Relaxed structures from a DFT study of these cases:
- the reaction O-H* + MoCl5 → O-MoCl4* + HCl on hydroxylated monoclinic ZrO2(-111), with 4.5 bridging OH per nm²
- the reaction MoCl5 → MoCl4* + Cl* on hydroxylated monoclinic ZrO2(-111), with 4.5 bridging OH per nm²
- MoCl5 adsorbed on hydroxylated monoclinic ZrO2(-111), with 4.5 bridging OH per nm²

They can include metastable forms and reference structures, such as a clean host or a free molecule. Learned potentials proposed many of the starting structures, and made any amorphous part.

A slab (H12O78Zr36), relaxed in r2SCAN+rVV10 with the first 45 atoms held:
126
Lattice="11.9703 0 0 -4.9808 11.1149 0 0 0 30" pbc="T T F"
H 0.136 2.003 6.001
H 6.455 5.707 6.001
H 0.808 9.414 6
H 7.439 2.71 6.131
H 1.79 6.416 6.131
H -3.862 10.115 6.135
O -0.314 2.757 6.399
O 6.005 6.461 6.4
O 0.357 10.167 6.4
O 7.946 3.331 6.665
O 2.297 7.037 6.664
O -3.355 10.739 6.665
O 10.665 0.424 7.316
O 5.014 4.129 7.315
O -0.636 7.834 7.316
O 4.15 0.677 7.63
O 8.146 0.699 7.563
Zr 9.684 2.355 7.648
O -1.501 4.382 7.631
O 2.496 4.404 7.561
Zr 4.033 6.059 7.648
O -3.154 8.109 7.562
O 4.819 8.087 7.63
Zr -1.617 9.764 7.648
Zr 3.741 2.632 8.046
Zr -1.91 6.337 8.046
Zr 4.411 10.042 8.046
Zr 6.226 0.108 8.101
Zr 0.575 3.813 8.1
Zr 6.894 7.518 8.101
O 1.75 2.014 8.175
O 8.07 5.719 8.178
O 2.42 9.424 8.178
Zr 0.501 0.4 8.405
Zr 6.821 4.106 8.405
Zr 1.17 7.811 8.405
O 5.89 2.14 8.743
O 0.24 5.845 8.743
O 6.559 9.55 8.743
O -0.659 2.231 9.026
O 5.661 5.936 9.027
O 0.01 9.641 9.027
O 8.57 3.07 9.241
O 2.919 6.775 9.241
O -2.731 10.48 9.24
O 3.79 3.016 9.979
O -1.859 6.704 9.999
O 4.473 10.433 9.99
O 6.679 0.179 10.303
O 1.028 3.905 10.307
O 7.36 7.598 10.333
O 0.243 0.308 10.541
O 6.567 4.03 10.541
O 0.912 7.725 10.547
Zr 5.563 2.026 10.837
Zr -0.097 5.735 10.849
Zr 6.227 9.443 10.86
O 4.25 0.462 11.038
O -1.409 4.166 11.039
O 4.919 7.883 11.02
Zr -0.27 2.329 11.126
Zr 6.042 6.044 11.176
Zr 0.391 9.743 11.171
Zr 8.608 3.541 11.286
Zr 2.969 7.271 11.258
Zr -2.676 10.952 11.258
O 9.759 1.732 11.444
O 4.087 5.45 11.406
O -1.566 9.122 11.407
Zr 8.422 0.17 11.581
Zr 2.776 3.879 11.571
Zr -2.876 7.555 11.611
O 1.793 1.867 11.863
O 8.098 5.554 11.927
O 2.459 9.297 11.888
O 7.291 1.986 12.059
O 1.652 5.708 12.111
O -3.997 9.396 12.127
O 4.559 2.956 12.404
O -1.102 6.584 12.469
O 5.219 10.324 12.456
O -0.168 2.874 13.137
O 6.096 6.522 13.202
O 0.428 10.16 13.192
O 3.341 7.38 13.396
O -2.308 11.064 13.395
O 8.918 3.614 13.487
O 8.125 0.074 13.692
O 2.452 3.751 13.671
O -3.212 7.432 13.724
Zr 1.565 1.764 14.011
Zr 2.183 9.195 14.034
Zr 7.83 5.469 14.075
O 0.257 0.204 14.253
Zr 2.151 5.805 14.326
O 0.945 7.587 14.324
Zr -3.554 9.484 14.342
Zr 7.705 2.019 14.434
Zr 4.573 3.25 14.351
Zr -1.054 6.95 14.415
Zr 5.254 10.732 14.401
O 6.59 3.86 14.506
O 5.688 1.426 14.573
Zr -1.223 3.548 14.662
O 4.181 5.229 14.791
Zr 4.975 7.291 14.783
O -1.469 8.902 14.804
O 6.478 8.934 14.8
Zr -0.69 10.946 14.774
O 9.844 1.647 14.928
O 0.226 5.191 14.851
O -2.31 5.377 15.132
O 3.993 9.215 15.111
O 3.291 1.787 15.154
O 0.436 2.575 15.729
O 6.683 6.337 15.774
O 1.096 10.065 15.756
O 3.057 6.875 16.035
O -2.665 10.55 16.018
H 0.96 3.197 16.243
H 1.644 10.724 16.208
H 1.865 0.185 16.423
O 7.675 1.847 16.444
H 6.453 5.609 16.361
H 2.614 7.628 16.444
H 6.848 2.001 16.908

A slab (Cl4H11MoO78Zr36, net moment 1 μB), relaxed in r2SCAN+rVV10 with the first 45 atoms held:
130
Lattice="11.9703 0 0 -4.9808 11.1149 0 0 0 30" pbc="T T F"
H 0.136 2.003 6.001
H 6.455 5.707 6.001
H 0.808 9.414 6
H 7.439 2.71 6.131
H 1.79 6.416 6.131
H -3.862 10.115 6.135
O -0.314 2.757 6.399
O 6.005 6.461 6.4
O 0.357 10.167 6.4
O 7.946 3.331 6.665
O 2.297 7.037 6.664
O -3.355 10.739 6.665
O 10.665 0.424 7.316
O 5.014 4.129 7.315
O -0.636 7.834 7.316
O 4.15 0.677 7.63
O 8.146 0.699 7.563
Zr 9.684 2.355 7.648
O -1.501 4.382 7.631
O 2.496 4.404 7.561
Zr 4.033 6.059 7.648
O -3.154 8.109 7.562
O 4.819 8.087 7.63
Zr -1.617 9.764 7.648
Zr 3.741 2.632 8.046
Zr -1.91 6.337 8.046
Zr 4.411 10.042 8.046
Zr 6.226 0.108 8.101
Zr 0.575 3.813 8.1
Zr 6.894 7.518 8.101
O 1.75 2.014 8.175
O 8.07 5.719 8.178
O 2.42 9.424 8.178
Zr 0.501 0.4 8.405
Zr 6.821 4.106 8.405
Zr 1.17 7.811 8.405
O 5.89 2.14 8.743
O 0.24 5.845 8.743
O 6.559 9.55 8.743
O -0.659 2.231 9.026
O 5.661 5.936 9.027
O 0.01 9.641 9.027
O 8.57 3.07 9.241
O 2.919 6.775 9.241
O -2.731 10.48 9.24
O 3.8 3.015 9.981
O -1.859 6.707 9.987
O 4.471 10.429 9.996
O 6.692 0.197 10.318
O 1.023 3.902 10.307
O 7.352 7.594 10.326
O 0.236 0.314 10.542
O 6.571 4.018 10.546
O 0.913 7.728 10.545
Zr 5.559 2.028 10.838
Zr -0.091 5.74 10.842
Zr 6.219 9.447 10.872
O 4.247 0.468 11.012
O -1.409 4.168 11.04
O 4.915 7.878 11.017
Zr -0.273 2.333 11.152
Zr 6.04 6.04 11.173
Zr 0.39 9.752 11.166
Zr 8.625 3.547 11.279
Zr 2.969 7.265 11.259
Zr -2.683 10.964 11.252
O 9.745 1.731 11.441
O 4.092 5.438 11.406
O -1.562 9.134 11.402
Zr 8.444 0.146 11.597
Zr 2.775 3.872 11.569
Zr -2.879 7.571 11.583
O 1.785 1.88 11.85
O 8.103 5.549 11.916
O 2.457 9.292 11.892
O 7.293 1.99 12.119
O 1.651 5.698 12.097
O -3.998 9.404 12.1
O 4.553 2.92 12.422
O -1.114 6.602 12.431
O 5.216 10.31 12.486
O -0.22 2.825 13.179
O 6.094 6.536 13.192
O 0.445 10.228 13.176
O 3.335 7.348 13.385
O -2.322 11.065 13.377
O 8.97 3.599 13.514
O 8.154 0.086 13.714
O 2.447 3.75 13.664
O -3.225 7.459 13.677
Zr 1.555 1.758 14.005
Zr 2.169 9.185 14.031
Zr 7.83 5.494 14.054
O 0.232 0.186 14.198
O 0.936 7.575 14.248
Zr 7.658 2.051 14.299
Zr 2.146 5.796 14.318
Zr -3.571 9.494 14.317
Zr 4.562 3.257 14.368
O 6.581 3.876 14.376
Zr -1.073 6.996 14.366
Zr 5.267 10.68 14.485
O 5.759 1.452 14.69
O -1.487 8.933 14.744
Zr -1.185 3.661 14.752
O 0.186 5.212 14.764
O 4.179 5.222 14.786
Zr 4.966 7.266 14.779
O 6.464 8.916 14.775
Zr -0.699 10.946 14.773
O 3.323 1.754 15.107
O -2.328 5.467 15.08
O 3.982 9.164 15.073
O 9.629 1.626 15.22
O 0.504 2.588 15.64
O 6.7 6.335 15.745
O 0.998 9.956 15.693
O 3.024 6.861 16.017
O -2.68 10.539 15.994
H 0.3 2.053 16.42
H 1.521 10.365 16.407
H 1.839 0.101 16.5
H 6.578 5.708 16.465
H 2.598 7.599 16.467
O 7.687 2.403 16.595
Cl 11.093 0.24 17.251
Mo 9.055 1.678 17.344
Cl -1.564 3.681 17.404
Cl 3.039 10.708 17.734
Cl 8.958 1.964 19.607

A slab (Cl5H12MoO78Zr36, net moment 1 μB), relaxed in r2SCAN+rVV10 with the first 45 atoms held:
132
Lattice="11.9703 0 0 -4.9808 11.1149 0 0 0 30" pbc="T T F"
H 0.136 2.003 6.001
H 6.455 5.707 6.001
H 0.808 9.414 6
H 7.439 2.711 6.131
H 1.79 6.416 6.131
H -3.862 10.115 6.135
O -0.314 2.757 6.399
O 6.005 6.461 6.4
O 0.357 10.167 6.4
O 7.946 3.331 6.665
O 2.297 7.037 6.664
O -3.355 10.739 6.665
O 10.665 0.424 7.316
O 5.014 4.129 7.315
O -0.636 7.834 7.316
O 4.149 0.677 7.63
O 8.146 0.699 7.563
Zr 9.684 2.355 7.648
O -1.501 4.382 7.631
O 2.496 4.404 7.561
Zr 4.033 6.059 7.648
O -3.155 8.109 7.562
O 4.819 8.087 7.63
Zr -1.617 9.764 7.648
Zr 3.741 2.632 8.046
Zr -1.91 6.337 8.046
Zr 4.411 10.042 8.046
Zr 6.226 0.108 8.101
Zr 0.575 3.813 8.1
Zr 6.894 7.518 8.101
O 1.751 2.014 8.175
O 8.07 5.719 8.178
O 2.42 9.424 8.178
Zr 0.501 0.4 8.405
Zr 6.821 4.106 8.405
Zr 1.17 7.811 8.405
O 5.89 2.14 8.743
O 0.24 5.845 8.743
O 6.559 9.55 8.743
O -0.659 2.231 9.026
O 5.661 5.936 9.027
O 0.01 9.641 9.027
O 8.57 3.07 9.241
O 2.919 6.775 9.241
O -2.731 10.48 9.241
O 3.796 3.015 9.982
O -1.848 6.72 9.985
O 4.472 10.417 9.995
O 6.688 0.193 10.309
O 1.025 3.894 10.318
O 7.358 7.615 10.321
O 0.244 0.309 10.545
O 6.557 4.021 10.544
O 0.911 7.73 10.544
Zr 5.564 2.033 10.841
Zr 6.233 9.442 10.845
Zr -0.103 5.739 10.865
O 4.239 0.469 10.997
O -1.41 4.167 11.02
O 4.917 7.877 11.016
Zr -0.287 2.339 11.174
Zr 6.033 6.051 11.176
Zr 0.397 9.749 11.153
Zr 8.611 3.559 11.266
Zr 2.966 7.26 11.26
Zr -2.677 10.98 11.261
O 9.738 1.721 11.417
O 4.095 5.429 11.427
O -1.555 9.157 11.435
Zr 8.422 0.157 11.587
Zr 2.763 3.86 11.576
Zr -2.853 7.56 11.573
O 1.765 1.868 11.892
O 8.074 5.585 11.89
O 2.469 9.279 11.877
O 7.304 1.99 12.103
O 1.645 5.697 12.094
O -3.995 9.408 12.142
O 4.528 2.876 12.425
O -1.116 6.596 12.458
O 5.252 10.307 12.464
O 0.538 10.356 13.133
O -0.235 2.805 13.206
O 6.074 6.585 13.219
O 8.997 3.66 13.389
O 3.31 7.342 13.39
O -2.337 11.109 13.448
O -3.204 7.461 13.647
O 8.118 0.056 13.691
O 2.421 3.754 13.662
Zr 7.831 5.496 14.044
Zr 2.21 9.181 14.029
Zr 1.504 1.792 14.061
O 6.58 3.883 14.195
O 0.909 7.6 14.2
Zr 7.78 2.105 14.326
Zr 2.035 5.776 14.309
Zr -3.427 9.458 14.268
O 0.302 0.103 14.402
Zr 4.59 3.281 14.355
Zr 5.244 10.724 14.391
Zr -1.084 7.014 14.454
O -1.418 9.073 14.598
O 0.127 5.196 14.748
Zr -0.544 11.055 14.703
O 5.864 1.521 14.81
O 9.836 1.525 14.808
Zr -1.357 3.586 14.789
O 4.125 5.213 14.788
Zr 4.881 7.153 14.801
O 6.49 8.89 15.03
O 3.352 1.787 15.057
O -2.361 5.479 15.096
O 4.023 9.148 15.073
O 0.387 2.628 15.739
O 6.627 6.205 15.732
O 1.049 9.973 15.709
O 8.668 3.171 16.015
O 2.924 6.834 16.006
H 6.594 8.905 16.004
O -3.264 8.182 16.135
H 0.692 9.297 16.309
H 0.343 2.067 16.521
H 8.26 3.903 16.491
H 2.482 7.524 16.512
H 7.041 6.401 16.583
Cl -2.335 10.743 16.825
Cl -0.579 7.495 17.188
Mo -2.862 8.325 17.808
Cl 6.905 9.107 18.251
Cl 8.583 6.228 18.577
Cl -1.964 9.284 19.689
